Relaxed surfaces of Rb2TiSi3O9 (P63/m)

Miller indices refer to the conventional cell with roughly a = 6.9 Å, c = 10.1 Å. A slab's termination, or an adsorbate's site, needn't be the most stable one. Unless it was free, the lattice is the bulk crystal's, which may come from another functional.

A (10-10) slab (36 O, 8 Rb, 12 Si and 4 Ti atoms), relaxed in r2SCAN:
60
Lattice="6.9059 0 0 0 9.9881 0 0 0 27.8163" pbc="T T F"
O 5.145 7.491 8.248
Rb 0.09 5.541 8.824
Rb 0.09 9.441 8.824
O 0.017 2.497 8.924
Si 3.81 7.491 9.026
O 2.993 6.152 9.327
O 2.993 8.831 9.327
O 4.685 1.148 9.765
O 4.685 3.846 9.765
Si 5.533 2.497 9.908
Si 1.061 2.497 10.249
O 1.89 1.141 10.431
O 1.89 3.853 10.431
Ti 3.475 0.057 10.817
Ti 3.475 4.937 10.817
O 4.996 6.143 11.134
O 4.996 8.839 11.134
O 6.587 2.497 11.237
O 0.299 7.491 11.376
Si 5.599 7.491 11.742
O 2.452 6.106 12.052
O 2.452 8.876 12.052
Si 1.682 7.491 12.264
O 3.928 1.135 12.378
O 3.928 3.859 12.378
Rb 0.011 0.513 13.075
Rb 0.011 4.481 13.075
Si 3.734 2.497 13.191
O 5.509 7.491 13.393
O 1.184 7.491 13.861
O 2.269 2.497 13.956
O 4.85 2.497 14.423
Si 6.625 7.491 14.625
Rb 3.442 5.507 14.741
Rb 3.442 9.476 14.741
O 6.431 6.13 15.438
O 6.431 8.853 15.438
Si 1.771 2.497 15.552
O 1.001 1.112 15.764
O 1.001 3.882 15.764
Si 4.76 2.497 16.074
O 3.154 2.497 16.441
O 3.772 7.491 16.579
O 5.363 1.149 16.682
O 5.363 3.845 16.682
Ti 6.884 5.051 16.999
Ti 6.884 9.931 16.999
O 1.563 6.135 17.385
O 1.563 8.847 17.385
Si 2.391 7.491 17.567
Si 4.826 7.491 17.908
O 5.674 6.142 18.051
O 5.674 8.84 18.051
O 0.46 1.157 18.489
O 0.46 3.837 18.489
Si 6.549 2.497 18.791
O 3.436 7.491 18.892
Rb 3.363 0.547 18.992
Rb 3.363 4.447 18.992
O 5.213 2.497 19.568

A (10-10) slab (36 O, 8 Rb, 12 Si and 4 Ti atoms), relaxed in r2SCAN with the first 36 atoms held:
60
Lattice="6.9059 0 0 0 9.9881 0 0 0 30.8944" pbc="T T F"
O 1.87 1.128 12.251
O 1.87 3.866 12.251
Ti 3.453 0 12.457
Ti 3.453 4.994 12.457
O 5.036 6.122 12.663
O 5.036 8.86 12.663
O 0.318 7.491 12.963
Si 5.592 7.491 13.277
O 2.483 6.122 13.725
O 2.483 8.86 13.725
O 4.066 1.128 13.931
O 4.066 3.866 13.931
Si 1.673 7.491 13.9
Rb 0 0.586 14.45
Rb 0 4.408 14.45
Si 3.812 2.497 14.719
O 5.458 7.491 14.919
O 2.323 2.497 15.425
O 1.129 7.491 15.47
O 4.9 2.497 15.976
Si 6.546 7.491 16.175
Rb 3.453 5.58 16.444
Rb 3.453 9.402 16.444
Si 1.78 2.497 16.995
O 6.293 6.122 16.964
O 6.293 8.86 16.964
O 0.97 1.128 17.17
O 0.97 3.866 17.17
Si 4.767 2.497 17.618
O 3.135 2.497 17.932
O 5.323 1.128 18.232
O 5.323 3.866 18.232
Ti 0 0 18.438
Ti 0 4.994 18.438
O 1.583 6.122 18.643
O 1.583 8.86 18.643
O 0.409 1.098 7.915
O 0.409 3.896 7.915
Rb 4.883 0.234 8.137
Rb 4.883 4.76 8.137
Si 0.375 2.497 8.64
O 5.708 2.497 9.466
O 1.41 2.497 9.984
Si 5.21 2.497 10.993
O 4.348 1.108 11.231
O 4.348 3.886 11.231
Si 1.259 2.497 11.571
O 6.535 2.497 11.988
O 3.824 7.491 18.906
Si 2.194 7.491 19.323
O 6.011 6.102 19.664
O 6.011 8.88 19.664
Si 5.149 7.491 19.902
O 2.043 7.491 20.911
O 4.65 7.491 21.428
Si 3.078 7.491 22.254
Rb 5.476 5.228 22.757
Rb 5.476 9.754 22.757
O 3.044 6.092 22.979
O 3.044 8.89 22.979

A (10-11) slab (72 O, 16 Rb, 24 Si and 8 Ti atoms), relaxed in r2SCAN with the first 40 atoms held:
120
Lattice="12.143 0 0 -3.9275 13.2417 0 0 0 26.1623" pbc="T T F"
Ti 0.18 3.655 11.672
Ti -1.783 10.276 11.672
Rb 5.77 1.711 12.226
Rb 3.806 8.332 12.226
Si 9.257 2.371 12.33
Si 7.294 8.992 12.33
O 1.457 2.383 12.428
O 10.844 2.577 12.357
O 3.911 5.401 12.393
O -0.507 9.003 12.428
O 8.88 9.197 12.357
O 1.948 12.022 12.393
O 8.487 3.695 12.935
O 6.523 10.316 12.935
Rb 9.877 6.531 13.081
Rb 7.914 13.152 13.081
O 0.208 4.675 13.339
O -1.756 11.296 13.339
O 3.057 0.575 13.389
O 8.948 1.144 13.408
O 1.094 7.196 13.389
O 6.984 7.765 13.408
Si 2.439 2.094 13.658
O 6.116 4.404 13.729
Si 0.475 8.714 13.658
O 4.153 11.025 13.729
O 3.709 3.05 13.834
O 1.745 9.671 13.834
Ti 4.288 4.873 14.237
Si 1.018 5.76 14.192
Ti 2.324 11.494 14.237
Si -0.946 12.381 14.192
Si 7.559 3.987 14.283
Si 5.595 10.608 14.283
O 6.831 0.076 14.64
O 4.867 6.696 14.64
O 2.46 5.343 14.746
O 0.496 11.964 14.746
Si 8.101 1.033 14.817
Si 6.137 7.653 14.817
Rb -0.492 10.367 7.867
O 1.999 9.336 7.96
O 4.929 4.507 8.087
O 2.451 12.014 8.077
O 5.042 1.628 8.41
O 5.491 7.293 8.37
O 7.544 1.012 8.595
O -1.847 6.744 8.644
O 0.213 0.024 8.687
Si 6.13 0.281 8.727
O 10.135 1.765 8.654
Si 4.727 5.992 8.667
O 7.959 8.394 8.691
Si 2.876 10.407 8.683
O 4.504 10.009 8.905
Si 5.211 3.141 9.082
Ti 8.515 2.491 9.231
O 9.101 4.283 9.154
Ti 6.298 9.199 9.159
O 7.054 10.875 9.238
Si 9.309 7.869 9.445
Si 11.419 1.224 9.459
O 6.694 3.31 9.607
Si 9.953 5.51 9.745
Si 7.974 12.092 9.793
O 3.724 5.999 9.9
O -1.92 9.068 9.997
O 0.153 2.391 10.091
Rb 0.75 7.456 10.09
O 1.525 13.111 10.157
Rb 2.583 0.821 10.334
O 4.144 3.456 10.336
O 2.346 10.586 10.267
O 10.942 0.004 10.545
O 8.939 6.638 10.536
O -1.008 5.029 10.716
O -2.992 11.583 10.746
O -0.234 11.251 10.85
O 8.607 1.911 10.945
O 1.739 4.621 10.932
O 6.478 8.672 10.928
Si 3.312 4.773 11.029
Si 1.322 11.654 10.984
Rb 4.616 12.156 11.217
Rb 6.653 5.554 11.379
O 1.496 1.949 14.995
O 8.416 5.094 15.041
O -0.46 8.525 14.991
O 6.496 11.677 15.047
O 7.629 2.578 15.119
O 5.614 9.185 15.105
Rb 11.059 3.167 15.475
O 0.011 6.005 15.468
O -1.931 12.665 15.486
Rb 9.21 9.795 15.553
O 8.817 0.406 16.125
O 5.041 4.723 16.089
O 6.86 7.068 16.126
O 3.08 11.308 16.091
Si 1.402 0.8 16.239
Si -0.547 7.377 16.257
O 11.928 0.549 16.432
O 9.969 7.142 16.456
Rb 2.836 8.335 16.621
Ti 8.786 5.67 16.814
Ti 6.851 12.281 16.805
Si 5.805 5.885 17.007
Si 3.879 12.438 17.016
O 9.729 4.444 17.44
O 2.242 1.271 17.468
Rb 2.621 4.078 17.462
O 0.323 7.807 17.467
O 7.853 11.113 17.462
Rb 0.369 12.543 17.603
O 7.137 5.246 17.73
O 5.227 11.752 17.674
O 4.81 6.743 17.866
O 6.872 0.008 17.975
Rb 7.71 2.557 18.281
Rb 6.109 9.155 18.492
